Relaxed point defects in Ga3LiMg3Te8 (P-4)

Each is one defect in a periodic cell, named by the atoms that it adds and removes. Nearby atoms may have rearranged, and its site needn't be the most stable one. Unless it was free, the lattice is the bulk crystal's, which may come from another functional.

Li in place of one Te atom (Ga12Li5Mg12Te31, charge -1), relaxed in r2SCAN:
60
Lattice="-12.5684 0 0 0 -12.5684 0 -6.2842 -6.2842 12.2252" pbc="T T T"
Ga -0.122 -6.237 0.081
Ga -6.357 -0.056 0.061
Ga -11.999 -12.653 0.445
Li -9.939 -9.667 0.439
Te -4.826 -10.887 1.32
Te -1.49 -1.747 1.291
Te -1.458 -7.983 1.416
Te -7.889 -7.902 1.435
Te -11.088 -4.571 1.377
Te -4.826 -4.599 1.39
Te -7.935 -1.689 1.37
Mg -9.987 -12.469 2.542
Ga -11.929 -9.506 2.623
Mg -3.011 -12.545 2.845
Ga -6.39 -9.518 2.942
Mg -3.177 -6.375 2.907
Ga -12.698 -3.187 2.972
Ga -6.333 -3.069 2.961
Mg -9.489 -6.184 3.061
Te -8.107 -11.01 4.28
Te -13.872 -10.888 4.268
Te -4.785 -14.102 4.447
Te -11.148 -14.205 4.46
Te -4.86 -8.032 4.498
Te -11.094 -7.733 4.631
Te -14.151 -4.716 4.551
Te -7.758 -4.594 4.574
Li -6.454 -12.55 5.991
Mg -15.581 -9.547 5.963
Mg -3.222 -15.696 6.11
Li -12.651 -12.543 6.057
Mg -9.475 -9.343 6.106
Li -6.29 -6.332 6.131
Mg -9.5 -15.682 6.159
Li -12.533 -6.166 6.247
Te -4.638 -11.152 7.615
Te -10.989 -11.067 7.735
Te -14.201 -7.786 7.662
Te -14.181 -14.115 7.763
Te -7.953 -14.054 7.784
Te -7.895 -7.793 7.8
Te -4.721 -4.79 7.765
Te -10.87 -4.783 7.948
Ga -15.803 -6.414 9.242
Ga -15.72 -12.598 9.252
Ga -9.475 -12.537 9.322
Mg -6.243 -9.508 9.253
Mg -12.606 -9.404 9.31
Mg -6.417 -15.796 9.38
Mg -12.584 -15.717 9.429
Ga -9.288 -6.297 9.5
Te -17.301 -14.055 10.85
Te -17.07 -8.031 10.799
Te -14.372 -17.395 10.901
Te -14.34 -11.036 10.886
Te -8.02 -10.982 10.877
Te -10.89 -14.082 10.971
Te -10.914 -7.841 10.957
Te -7.728 -17.489 11.151
Ga -12.627 -12.537 12.215

Li in place of one Te atom (Ga12Li5Mg12Te31, charge -3), relaxed in r2SCAN:
60
Lattice="-12.5684 0 0 0 -12.5684 0 -6.2842 -6.2842 12.2252" pbc="T T T"
Ga -6.265 -6.199 -0.001
Ga -12.499 -6.314 0.145
Te -11.042 -11.007 1.171
Te -1.617 -1.832 1.344
Te -7.816 -1.684 1.307
Te -4.776 -10.9 1.353
Te -7.815 -7.859 1.357
Te -4.705 -4.527 1.362
Te -10.911 -4.667 1.501
Te -1.189 -7.97 1.781
Mg -9.381 -12.486 2.825
Mg -3.264 -12.726 2.868
Ga -6.316 -9.391 2.919
Mg -3.097 -6.281 2.924
Ga -12.507 -3.118 2.934
Ga -6.331 -3.141 2.942
Mg -9.546 -6.56 3.329
Ga -11.974 -9.822 3.5
Li -12.419 -7.02 4.158
Te -14.14 -11.343 4.425
Te -10.999 -14.144 4.463
Te -8.022 -10.648 4.481
Te -4.706 -7.954 4.505
Te -7.736 -4.688 4.495
Te -4.95 -14.148 4.555
Te -14.035 -4.592 4.567
Mg -10.174 -8.658 5.425
Mg -15.379 -9.481 5.953
Mg -9.337 -15.67 6.087
Mg -3.271 -15.674 6.144
Li -6.42 -12.323 6.101
Li -12.547 -12.64 6.207
Li -6.255 -6.331 6.174
Te -13.046 -8.124 6.709
Li -13.618 -5.55 7.412
Te -10.687 -11.208 7.64
Te -8.178 -7.794 7.572
Te -4.567 -10.887 7.689
Te -4.457 -4.984 7.741
Te -14.23 -14.089 7.811
Te -7.715 -14.15 7.766
Te -10.973 -4.609 7.752
Mg -12.339 -9.497 9.045
Mg -6.481 -9.404 9.212
Ga -15.439 -7.091 9.164
Ga -9.452 -6.213 9.225
Mg -6.059 -15.889 9.292
Ga -9.318 -12.683 9.282
Ga -15.735 -12.48 9.281
Mg -12.551 -15.629 9.483
Te -14.236 -17.458 10.712
Te -14.162 -10.922 10.757
Te -10.866 -7.796 10.818
Te -7.956 -17.319 10.853
Te -17.09 -14.069 10.904
Te -7.922 -11.145 10.921
Te -17.417 -8.031 10.932
Te -10.806 -14.085 11.004
Ga -6.363 -6.409 12.214
Ga -12.577 -6.255 12.16

Li in place of one Te atom (Ga12Li5Mg12Te31, charge +2, atomic moments summing to 0.5 μB), relaxed in r2SCAN:
60
Lattice="-12.5684 0 0 0 -12.5684 0 -6.2842 -6.2842 12.2252" pbc="T T T"
Ga -0.091 -6.25 0.046
Ga -6.278 -0.054 0.043
Li -9.473 -9.416 0.13
Te -4.803 -10.85 1.302
Te -1.53 -8.046 1.283
Te -11.044 -4.559 1.267
Te -4.715 -4.598 1.289
Te -7.806 -1.8 1.302
Te -1.66 -1.777 1.383
Te -7.758 -7.858 1.492
Mg -3.157 -6.349 2.834
Mg -3.168 -12.475 2.91
Ga -12.583 -3.218 2.905
Ga -6.215 -3.197 2.917
Ga -6.256 -9.46 2.992
Mg -9.443 -6.126 2.957
Mg -8.94 -13.045 3.388
Ga -13.362 -8.476 3.804
Te -4.766 -14.196 4.446
Te -11.157 -14.21 4.482
Te -13.978 -11.001 4.455
Te -4.751 -7.963 4.499
Te -10.897 -7.881 4.486
Te -14.049 -4.738 4.453
Te -7.74 -4.604 4.529
Te -7.75 -10.921 4.587
Li -6.246 -12.638 6.146
Mg -15.677 -9.561 6.097
Li -12.516 -6.352 6.102
Li -6.31 -6.364 6.079
Mg -9.512 -3.181 6.139
Mg -3.139 -3.196 6.064
Li -12.586 -12.577 6.177
Mg -9.458 -9.432 6.231
Te -14.212 -14.121 7.734
Te -7.982 -14.057 7.712
Te -14.223 -7.813 7.729
Te -4.718 -4.82 7.693
Te -11.004 -11.089 7.787
Te -4.667 -11.137 7.757
Te -7.904 -7.77 7.811
Te -11.029 -4.809 7.769
Mg -6.381 -15.766 9.228
Ga -15.785 -6.322 9.203
Mg -12.582 -15.691 9.347
Ga -15.701 -12.623 9.271
Ga -9.465 -12.574 9.304
Mg -6.302 -9.529 9.307
Ga -9.528 -6.312 9.279
Mg -12.629 -9.444 9.353
Te -17.323 -14.09 10.815
Te -14.274 -17.424 10.852
Te -8.044 -17.343 10.917
Te -10.854 -14.142 10.916
Te -14.31 -11.103 10.908
Te -8.045 -11.027 10.899
Te -17.122 -7.883 10.915
Te -10.89 -7.856 10.919
Ga -6.694 -6.78 11.786
Ga -12.53 -12.567 12.19

Li in place of one Ga atom (Ga11Li5Mg12Te32, charge -1, atomic moments summing to 0.6 μB), relaxed in r2SCAN:
60
Lattice="-12.5684 0 0 0 -12.5684 0 -6.2842 -6.2842 12.2252" pbc="T T T"
Ga -0.003 -6.291 0.007
Te -7.832 -7.988 1.344
Te -11.062 -4.577 1.34
Te -4.743 -4.584 1.333
Te -7.807 -1.703 1.341
Te -11.093 -10.932 1.357
Te -4.766 -10.866 1.351
Te -1.514 -7.99 1.355
Te -1.485 -1.613 1.354
Mg -9.433 -12.552 2.888
Mg -3.135 -12.578 2.907
Ga -6.31 -9.45 2.95
Ga -12.482 -9.401 2.934
Mg -9.421 -6.256 2.902
Mg -3.149 -6.306 2.903
Ga -12.666 -3.168 2.915
Ga -6.268 -3.127 2.938
Te -11.108 -14.207 4.436
Te -4.784 -14.192 4.513
Te -7.788 -10.961 4.524
Te -14.013 -10.944 4.463
Te -11.027 -7.88 4.52
Te -4.798 -7.928 4.49
Te -14.098 -4.694 4.517
Te -7.758 -4.655 4.496
Mg -9.454 -15.692 6.09
Li -12.553 -12.585 6.105
Li -6.283 -12.582 6.117
Mg -15.679 -9.453 6.103
Li -12.562 -6.29 6.078
Li -6.274 -6.298 6.137
Mg -15.728 -15.732 6.161
Mg -9.404 -9.412 6.17
Te -7.92 -14.041 7.719
Te -4.668 -11.097 7.719
Te -14.132 -7.783 7.677
Te -11.007 -4.778 7.675
Te -14.183 -14.058 7.766
Te -10.965 -11.074 7.772
Te -7.904 -7.748 7.788
Te -4.665 -4.813 7.785
Mg -6.375 -15.765 9.342
Mg -12.549 -15.718 9.343
Ga -15.727 -12.568 9.303
Ga -9.42 -12.565 9.305
Mg -6.195 -9.372 9.349
Ga -15.706 -6.392 9.289
Ga -9.432 -6.166 9.29
Mg -12.587 -9.41 9.35
Te -14.271 -17.35 10.874
Te -8.142 -17.199 10.874
Te -17.184 -14.124 10.886
Te -10.839 -14.107 10.933
Te -14.292 -11.039 10.926
Te -7.954 -11.022 10.887
Te -16.987 -7.937 10.872
Te -10.853 -7.782 10.882
Li -6.284 -6.29 11.878
Ga -12.57 -12.576 12.208
Ga -12.567 -6.283 12.223

Mg in place of one Te atom (Ga12Li4Mg13Te31, charge +2), loosely relaxed in r2SCAN:
60
Lattice="-12.5684 0 0 0 -12.5684 0 -6.2842 -6.2842 12.2252" pbc="T T T"
Ga -0.104 -6.235 0.043
Ga -6.301 -0.066 0.088
Ga -12.501 -12.064 0.273
Mg -9.866 -9.624 0.276
Te -1.544 -8.043 1.242
Te -4.81 -10.888 1.346
Te -11.045 -4.572 1.28
Te -7.843 -1.829 1.31
Te -1.404 -1.51 1.289
Te -4.779 -4.712 1.354
Te -7.869 -7.984 1.486
Ga -12.471 -9.764 2.466
Mg -3.197 -12.644 2.897
Mg -3.113 -6.392 2.912
Ga -6.295 -3.27 2.943
Ga -12.585 -3.125 2.87
Ga -6.272 -9.521 3.021
Mg -9.56 -6.245 2.999
Mg -8.942 -13.075 3.417
Te -14.008 -10.997 4.29
Te -11.131 -8.166 4.253
Te -14.048 -4.682 4.418
Te -11.135 -14.23 4.535
Te -4.857 -14.243 4.47
Te -4.795 -7.961 4.513
Te -7.751 -10.954 4.63
Te -7.83 -4.695 4.551
Li -12.571 -6.418 5.992
Li -12.598 -12.517 6.084
Mg -15.613 -9.48 6.052
Li -6.319 -6.361 6.139
Mg -3.155 -3.188 6.052
Li -6.193 -12.567 6.233
Mg -9.514 -9.406 6.163
Mg -9.528 -3.217 6.203
Te -14.204 -14.085 7.694
Te -8.016 -13.995 7.699
Te -4.721 -4.78 7.7
Te -11.047 -11.049 7.789
Te -4.623 -10.981 7.834
Te -14.228 -7.77 7.771
Te -7.937 -7.799 7.817
Te -11.021 -4.922 7.787
Mg -6.464 -15.755 9.201
Ga -15.647 -12.563 9.239
Mg -12.559 -15.687 9.284
Ga -9.491 -12.515 9.318
Ga -15.827 -6.291 9.257
Mg -12.625 -9.404 9.398
Ga -9.434 -6.32 9.389
Mg -6.267 -9.312 9.491
Te -17.333 -14.077 10.771
Te -14.295 -17.349 10.893
Te -8.097 -17.195 10.939
Te -10.875 -14.146 10.904
Te -14.316 -11.095 10.947
Te -8.041 -10.981 10.929
Te -10.885 -7.858 10.997
Te -17.206 -7.54 11.074
Ga -12.59 -12.633 12.178

Mg in place of one Te atom (Ga12Li4Mg13Te31, charge +4), relaxed in r2SCAN:
60
Lattice="-12.5684 0 0 0 -12.5684 0 -6.2842 -6.2842 12.2252" pbc="T T T"
Ga -0.106 -6.215 0.095
Ga -6.225 -0.088 0.111
Te -4.777 -10.823 1.298
Te -1.586 -8.04 1.32
Te -4.714 -4.574 1.29
Te -11.055 -4.543 1.283
Te -7.811 -1.808 1.288
Te -1.676 -1.792 1.384
Te -7.701 -7.801 1.619
Mg -3.17 -12.491 2.882
Mg -3.219 -6.286 2.908
Ga -12.608 -3.21 2.927
Ga -6.218 -3.176 2.924
Mg -9.497 -6.076 3.007
Ga -6.218 -9.546 3.06
Mg -8.976 -13.043 3.349
Ga -12.926 -8.914 3.38
Te -4.775 -14.166 4.445
Te -11.178 -14.197 4.476
Te -13.994 -10.948 4.492
Te -4.787 -7.943 4.523
Te -14.079 -4.724 4.474
Te -7.743 -4.59 4.53
Te -7.786 -10.945 4.601
Te -10.991 -7.839 4.591
Li -6.364 -6.365 6.092
Mg -3.16 -3.162 6.065
Mg -9.509 -3.148 6.124
Li -6.27 -12.663 6.159
Li -12.565 -12.593 6.199
Mg -15.724 -9.48 6.153
Li -12.647 -6.291 6.183
Mg -9.472 -9.494 6.278
Te -8.001 -14.054 7.737
Te -4.679 -11.145 7.74
Te -10.985 -4.843 7.725
Te -4.74 -4.817 7.662
Te -14.21 -14.124 7.753
Te -11.041 -11.102 7.839
Te -14.232 -7.818 7.783
Te -7.92 -7.802 7.805
Mg -6.46 -15.847 9.189
Ga -15.658 -12.558 9.238
Ga -15.885 -6.357 9.172
Mg -12.482 -15.688 9.278
Ga -9.48 -12.586 9.329
Mg -6.3 -9.531 9.311
Ga -9.525 -6.341 9.279
Mg -12.646 -9.453 9.413
Te -14.182 -17.503 10.748
Te -17.408 -14.049 10.729
Te -8.072 -17.362 10.932
Te -8.039 -11.039 10.913
Te -17.126 -7.895 10.944
Te -10.882 -7.869 10.932
Te -10.842 -14.159 10.961
Te -14.348 -11.087 10.971
Ga -6.702 -6.787 11.794
Mg -15.421 -15.426 11.981
Ga -12.506 -12.531 12.177

Mg in place of one Te atom (Ga12Li4Mg13Te31, charge +3, atomic moments summing to 0.5 μB), relaxed in r2SCAN:
60
Lattice="-12.5684 0 0 0 -12.5684 0 -6.2842 -6.2842 12.2252" pbc="T T T"
Ga -0.097 -6.201 0.097
Ga -6.196 -0.068 0.097
Te -4.751 -10.833 1.336
Te -1.582 -8.029 1.328
Te -4.716 -4.575 1.273
Te -11.082 -4.524 1.317
Te -7.785 -1.792 1.281
Te -1.747 -1.845 1.474
Te -7.713 -7.816 1.605
Mg -3.15 -12.526 2.921
Mg -3.22 -6.274 2.911
Ga -6.204 -3.165 2.921
Mg -9.496 -6.071 2.991
Ga -12.672 -3.195 2.956
Ga -6.225 -9.551 3.061
Mg -9.006 -13.041 3.319
Ga -12.93 -8.911 3.39
Te -11.17 -14.205 4.486
Te -4.801 -14.169 4.49
Te -13.987 -10.943 4.514
Te -4.789 -7.946 4.522
Te -14.083 -4.761 4.522
Te -7.731 -4.599 4.516
Te -7.816 -10.946 4.588
Te -10.96 -7.862 4.57
Mg -9.483 -15.709 6.115
Li -6.333 -6.343 6.109
Mg -3.168 -3.179 6.082
Li -12.529 -12.579 6.201
Li -6.292 -12.633 6.165
Mg -15.725 -9.481 6.166
Li -12.616 -6.331 6.162
Mg -9.444 -9.473 6.312
Te -14.216 -14.093 7.733
Te -7.972 -14.064 7.744
Te -11.017 -4.811 7.668
Te -4.711 -4.822 7.707
Te -4.711 -11.11 7.755
Te -14.205 -7.824 7.761
Te -7.919 -7.751 7.808
Te -11.015 -11.098 7.857
Mg -6.483 -15.893 9.229
Mg -12.471 -15.652 9.248
Ga -15.678 -12.54 9.226
Ga -15.864 -6.406 9.206
Ga -9.445 -12.59 9.34
Ga -9.516 -6.221 9.273
Mg -12.635 -9.438 9.419
Mg -6.236 -9.404 9.384
Te -14.13 -17.479 10.721
Te -17.407 -14.047 10.725
Te -8.007 -11.021 10.9
Te -10.857 -7.83 10.902
Te -8.081 -17.359 10.966
Te -10.838 -14.156 10.961
Te -14.355 -11.081 10.966
Te -17.039 -7.853 11.009
Ga -7.046 -7.205 11.402
Mg -15.428 -15.453 11.964
Ga -12.516 -12.533 12.168

Mg in place of one Te atom (Ga12Li4Mg13Te31, charge +1, atomic moments summing to 0.6 μB), relaxed in r2SCAN:
60
Lattice="-12.5684 0 0 0 -12.5684 0 -6.2842 -6.2842 12.2252" pbc="T T T"
Ga -0.115 -6.256 0.042
Ga -12.244 -12.262 0.057
Ga -6.338 -0.042 0.068
Mg -10.277 -9.9 0.488
Te -1.34 -1.508 1.234
Te -4.824 -10.879 1.332
Te -1.498 -8.026 1.334
Te -4.811 -4.71 1.342
Te -11.05 -4.595 1.298
Te -7.849 -1.81 1.326
Te -7.959 -8.037 1.447
Ga -12.167 -9.451 2.649
Mg -3.037 -12.534 2.838
Ga -12.614 -3.135 2.841
Mg -3.14 -6.381 2.9
Ga -6.242 -3.19 2.944
Ga -6.315 -9.495 2.981
Mg -9.48 -6.198 3.022
Mg -9.043 -13.03 3.37
Te -13.867 -10.881 4.263
Te -4.766 -14.143 4.411
Te -14.114 -4.637 4.408
Te -11.167 -14.255 4.537
Te -4.811 -7.982 4.505
Te -11.092 -7.841 4.542
Te -7.824 -10.929 4.591
Te -7.764 -4.62 4.561
Mg -15.58 -9.513 6.003
Li -12.638 -12.516 6.076
Li -6.312 -6.35 6.129
Li -12.643 -6.227 6.088
Mg -3.183 -3.145 6.068
Li -6.251 -12.601 6.155
Mg -9.521 -9.369 6.203
Mg -9.541 -3.213 6.205
Te -14.191 -14.105 7.732
Te -8.015 -14.024 7.714
Te -4.608 -11.083 7.73
Te -14.192 -7.781 7.706
Te -4.708 -4.792 7.708
Te -11.042 -11.076 7.784
Te -7.937 -7.774 7.812
Te -11.04 -4.861 7.85
Mg -6.46 -15.779 9.229
Ga -15.8 -6.363 9.221
Ga -15.689 -12.616 9.26
Ga -9.503 -12.547 9.329
Mg -6.278 -9.436 9.336
Mg -12.621 -15.713 9.392
Mg -12.638 -9.424 9.372
Ga -9.445 -6.307 9.399
Te -17.332 -14.125 10.816
Te -14.41 -17.37 10.949
Te -10.89 -14.147 10.948
Te -14.34 -11.105 10.926
Te -8.037 -11 10.897
Te -17.115 -7.846 10.881
Te -8.014 -17.299 10.95
Te -10.925 -7.853 10.982
Ga -12.652 -12.654 12.211

Mg in place of one Li atom (Ga12Li3Mg13Te32, charge +1), relaxed in r2SCAN:
60
Lattice="-12.5684 0 0 0 -12.5684 0 -6.2842 -6.2842 12.2252" pbc="T T T"
Ga -6.286 -6.288 0.013
Ga -0.002 -6.287 0.003
Ga -6.288 -0.003 0.002
Te -11.032 -10.868 1.314
Te -4.751 -10.856 1.309
Te -7.826 -7.992 1.319
Te -1.543 -7.996 1.316
Te -11.033 -4.573 1.312
Te -4.75 -4.576 1.314
Te -7.827 -1.713 1.313
Te -1.541 -1.7 1.316
Mg -3.181 -12.595 2.858
Mg -9.387 -12.54 2.863
Ga -12.536 -9.401 2.892
Ga -6.282 -9.423 2.916
Mg -9.422 -6.281 2.882
Mg -3.144 -6.283 2.882
Ga -12.603 -3.169 2.894
Ga -6.291 -3.149 2.914
Te -11.038 -14.218 4.458
Te -4.799 -14.195 4.47
Te -7.759 -10.953 4.479
Te -14.097 -10.923 4.457
Te -11.075 -7.903 4.474
Te -4.786 -7.907 4.466
Te -14.05 -4.675 4.481
Te -7.773 -4.671 4.474
Mg -12.57 -12.574 6.102
Li -6.276 -12.58 6.106
Mg -9.397 -9.406 6.079
Mg -3.173 -9.398 6.147
Li -12.561 -6.296 6.114
Li -6.279 -6.298 6.114
Mg -9.391 -3.177 6.149
Mg -3.169 -3.174 6.077
Te -7.894 -14.053 7.749
Te -4.681 -11.079 7.746
Te -14.191 -7.761 7.746
Te -10.957 -4.802 7.747
Te -4.675 -4.788 7.748
Te -14.211 -14.09 7.763
Te -10.938 -11.047 7.762
Te -7.908 -7.776 7.752
Mg -6.281 -15.712 9.344
Ga -9.408 -12.602 9.322
Ga -15.738 -12.528 9.323
Mg -6.291 -9.42 9.341
Ga -15.721 -6.275 9.3
Ga -9.428 -6.286 9.301
Mg -12.541 -15.744 9.361
Mg -12.599 -9.387 9.359
Te -14.28 -17.32 10.906
Te -7.993 -17.32 10.903
Te -17.137 -14.099 10.911
Te -10.861 -14.108 10.913
Te -14.269 -11.032 10.907
Te -7.997 -11.039 10.905
Te -17.143 -7.819 10.904
Te -10.859 -7.819 10.91
Ga -6.286 -6.287 12.212

Ga in place of one Te atom (Ga13Li4Mg12Te31, charge +1), relaxed in r2SCAN:
60
Lattice="-12.5684 0 0 0 -12.5684 0 -6.2842 -6.2842 12.2252" pbc="T T T"
Ga -6.25 -6.333 0.033
Ga -0.124 -6.295 0.031
Ga -11.491 -10.301 0.86
Te -11.058 -4.605 1.249
Te -1.379 -1.511 1.199
Te -4.779 -10.863 1.294
Te -4.703 -4.622 1.329
Te -7.789 -1.802 1.285
Te -7.827 -7.984 1.376
Te -1.615 -7.968 1.381
Mg -3.009 -12.47 2.816
Ga -12.577 -3.106 2.793
Ga -6.267 -9.439 2.929
Ga -12.351 -9.153 2.908
Mg -9.364 -6.174 2.899
Ga -6.179 -3.141 2.914
Mg -3.19 -6.295 2.988
Mg -8.935 -13.035 3.35
Te -4.722 -14.086 4.398
Te -13.868 -10.853 4.36
Te -14.079 -4.571 4.402
Te -11.123 -14.213 4.473
Te -7.786 -10.889 4.542
Te -4.782 -7.994 4.548
Te -7.714 -4.591 4.503
Te -11.004 -7.692 4.573
Mg -3.169 -15.672 6.069
Li -12.615 -12.564 6.108
Li -6.236 -12.559 6.12
Mg -15.628 -9.552 6.105
Li -6.303 -6.329 6.105
Li -12.68 -6.201 6.09
Mg -9.509 -3.201 6.14
Mg -9.506 -9.401 6.156
Te -7.975 -14.021 7.66
Te -14.18 -7.795 7.705
Te -4.674 -4.79 7.682
Te -14.173 -14.138 7.79
Te -4.599 -11.193 7.83
Te -11.025 -11.08 7.752
Te -7.922 -7.797 7.752
Te -11.052 -4.821 7.769
Mg -6.419 -15.764 9.191
Ga -15.711 -6.294 9.22
Ga -9.474 -12.561 9.279
Mg -6.269 -9.457 9.304
Ga -9.515 -6.349 9.259
Mg -12.588 -15.756 9.439
Ga -15.658 -12.711 9.381
Mg -12.641 -9.455 9.355
Te -8.093 -17.325 10.789
Te -17.106 -7.83 10.818
Te -10.829 -14.131 10.924
Te -8.01 -11.028 10.857
Te -10.914 -7.858 10.918
Te -14.382 -17.348 10.962
Te -17.343 -14.305 11.006
Te -14.299 -11.126 10.968
Ga -18.695 -18.673 11.985
Ga -12.596 -6.293 12.219

Ga in place of one Te atom (Ga13Li4Mg12Te31, charge +3), relaxed in r2SCAN:
60
Lattice="-12.5684 0 0 0 -12.5684 0 -6.2842 -6.2842 12.2252" pbc="T T T"
Ga -6.301 -12.57 0.02
Ga -0.007 -6.286 0.004
Ga -9.856 -9.861 0.637
Te -4.8 -10.817 1.287
Te -1.554 -8.023 1.303
Te -11.045 -4.562 1.264
Te -4.746 -4.601 1.269
Te -7.815 -1.766 1.26
Te -7.815 -7.927 1.413
Te -1.653 -1.765 1.366
Mg -3.178 -12.472 2.861
Mg -3.213 -6.285 2.887
Mg -9.418 -6.134 2.903
Ga -12.599 -3.217 2.897
Ga -6.228 -3.151 2.892
Ga -6.282 -9.462 2.97
Mg -9.097 -12.904 3.189
Ga -12.864 -8.936 3.322
Te -11.155 -14.2 4.442
Te -4.783 -14.15 4.429
Te -13.983 -10.926 4.479
Te -7.809 -10.918 4.533
Te -4.792 -7.948 4.494
Te -14.089 -4.704 4.458
Te -7.733 -4.611 4.483
Te -10.981 -7.796 4.565
Li -6.284 -12.599 6.117
Li -6.333 -6.343 6.084
Mg -9.466 -3.146 6.096
Mg -3.17 -3.142 6.064
Li -12.531 -12.574 6.159
Mg -15.727 -9.468 6.161
Mg -9.457 -9.461 6.235
Li -12.635 -6.258 6.166
Te -14.187 -14.094 7.708
Te -7.948 -14.058 7.723
Te -10.996 -4.79 7.727
Te -4.726 -4.801 7.673
Te -4.648 -11.161 7.766
Te -11.005 -11.084 7.811
Te -14.227 -7.779 7.776
Te -7.909 -7.786 7.793
Mg -6.358 -15.764 9.249
Ga -15.803 -6.26 9.223
Mg -12.543 -15.664 9.31
Ga -15.655 -12.629 9.282
Ga -9.44 -12.577 9.296
Mg -6.276 -9.518 9.304
Ga -9.521 -6.307 9.255
Mg -12.625 -9.432 9.379
Te -14.296 -17.321 10.851
Te -8.052 -17.332 10.901
Te -17.205 -14.183 10.875
Te -10.827 -14.139 10.916
Te -14.32 -11.087 10.925
Te -7.987 -11.066 10.901
Te -17.111 -7.853 10.923
Te -10.903 -7.811 10.913
Ga -6.674 -6.736 11.793
Ga -12.54 -12.577 12.154

Ga in place of one Te atom (Ga13Li4Mg12Te31, charge +5), relaxed in r2SCAN:
60
Lattice="-12.5684 0 0 0 -12.5684 0 -6.2842 -6.2842 12.2252" pbc="T T T"
Ga -0.262 -6.451 0.006
Ga -6.141 -6.219 0.015
Ga -10.047 -8.083 0.938
Te -7.477 -8.284 1.079
Te -1.974 -8.048 1.295
Te -1.466 -1.641 1.325
Te -4.771 -10.968 1.375
Te -4.739 -4.46 1.375
Te -11.103 -10.592 1.546
Mg -9.001 -4.222 1.463
Te -7.779 -1.618 1.583
Te -11.176 -5.946 2.011
Ga -13.24 -9.667 2.756
Mg -3.266 -12.696 2.947
Mg -9.432 -12.434 3.021
Mg -3.257 -6.176 3.003
Ga -6.173 -9.543 3.074
Ga -6.215 -3.152 3.149
Ga -12.9 -2.669 3.374
Te -7.998 -4.76 4.144
Te -4.848 -7.872 4.548
Te -11.002 -14.106 4.605
Te -14.197 -11.082 4.627
Te -7.791 -10.896 4.592
Te -14.011 -4.65 4.564
Te -4.741 -14.25 4.683
Li -6.486 -6.25 5.97
Mg -9.347 -3.256 6.108
Li -6.253 -12.564 6.174
Mg -3.246 -9.41 6.203
Mg -15.674 -15.77 6.325
Li -12.532 -12.555 6.251
Li -12.536 -6.195 6.299
Mg -9.052 -9.643 6.649
Te -7.861 -14.097 7.735
Te -4.641 -5.02 7.698
Te -14.12 -7.872 7.752
Te -14.185 -14.009 7.878
Te -10.963 -11.099 7.886
Te -4.752 -11.021 7.885
Te -7.824 -7.642 7.941
Te -10.932 -4.734 7.851
Mg -6.352 -15.988 9.137
Ga -9.364 -12.634 9.33
Ga -15.739 -12.501 9.313
Ga -15.656 -6.414 9.303
Mg -12.518 -9.375 9.445
Ga -9.501 -6.263 9.415
Mg -12.611 -15.718 9.455
Mg -6.277 -9.366 9.538
Te -17.359 -14.139 10.719
Te -14.378 -17.367 10.926
Te -10.823 -14.114 10.93
Te -8.016 -17.258 10.966
Te -14.291 -11.038 11.027
Te -8.044 -11.026 10.994
Te -10.841 -7.83 11.042
Te -17.058 -7.847 11.091
Ga -6.252 -18.782 12.116
Ga -12.621 -6.284 12.201

Ga in place of one Te atom (Ga13Li4Mg12Te31, charge -1), relaxed in r2SCAN:
60
Lattice="-12.5684 0 0 0 -12.5684 0 -6.2842 -6.2842 12.2252" pbc="T T T"
Ga -12.452 -12.43 0.037
Ga -6.286 -6.316 0.021
Ga -0.065 -6.246 -0.001
Ga -6.302 -0.01 0.008
Te -1.533 -1.691 1.247
Te -4.757 -10.868 1.318
Te -1.569 -7.921 1.323
Te -11.048 -4.563 1.3
Te -4.723 -4.609 1.313
Te -7.793 -1.749 1.333
Te -7.831 -7.994 1.379
Ga -11.064 -11.239 1.696
Ga -12.363 -9.398 2.7
Mg -3.06 -12.552 2.861
Mg -3.108 -6.258 2.922
Mg -9.437 -6.239 2.921
Ga -6.232 -3.155 2.911
Ga -12.59 -3.092 2.874
Mg -9.218 -12.571 2.97
Ga -6.247 -9.417 2.958
Te -4.749 -14.174 4.443
Te -13.994 -10.898 4.385
Te -11.069 -14.179 4.457
Te -4.747 -7.899 4.504
Te -11.088 -7.816 4.485
Te -14.047 -4.614 4.484
Te -7.75 -4.635 4.487
Te -7.665 -10.91 4.601
Mg -3.148 -15.699 6.115
Li -12.615 -12.566 6.064
Li -6.225 -12.632 6.145
Mg -15.658 -9.497 6.079
Mg -9.478 -9.386 6.067
Li -12.589 -6.261 6.102
Li -6.284 -6.293 6.114
Mg -9.471 -3.147 6.099
Te -7.937 -14.06 7.722
Te -10.989 -11.07 7.711
Te -14.193 -7.78 7.719
Te -7.955 -7.752 7.711
Te -11.022 -4.757 7.74
Te -4.674 -4.782 7.741
Te -14.199 -14.064 7.772
Te -4.647 -11.111 7.75
Mg -6.345 -15.731 9.325
Ga -15.733 -12.604 9.338
Ga -9.466 -12.561 9.268
Mg -12.597 -9.434 9.327
Mg -6.308 -9.412 9.256
Ga -15.754 -6.339 9.287
Ga -9.462 -6.243 9.269
Mg -12.632 -15.729 9.383
Te -8.014 -11.009 10.832
Te -17.19 -7.864 10.836
Te -14.361 -17.354 10.948
Te -8.022 -17.337 10.874
Te -17.218 -14.128 10.938
Te -10.876 -14.114 10.893
Te -14.278 -11.066 10.924
Te -10.888 -7.803 10.878
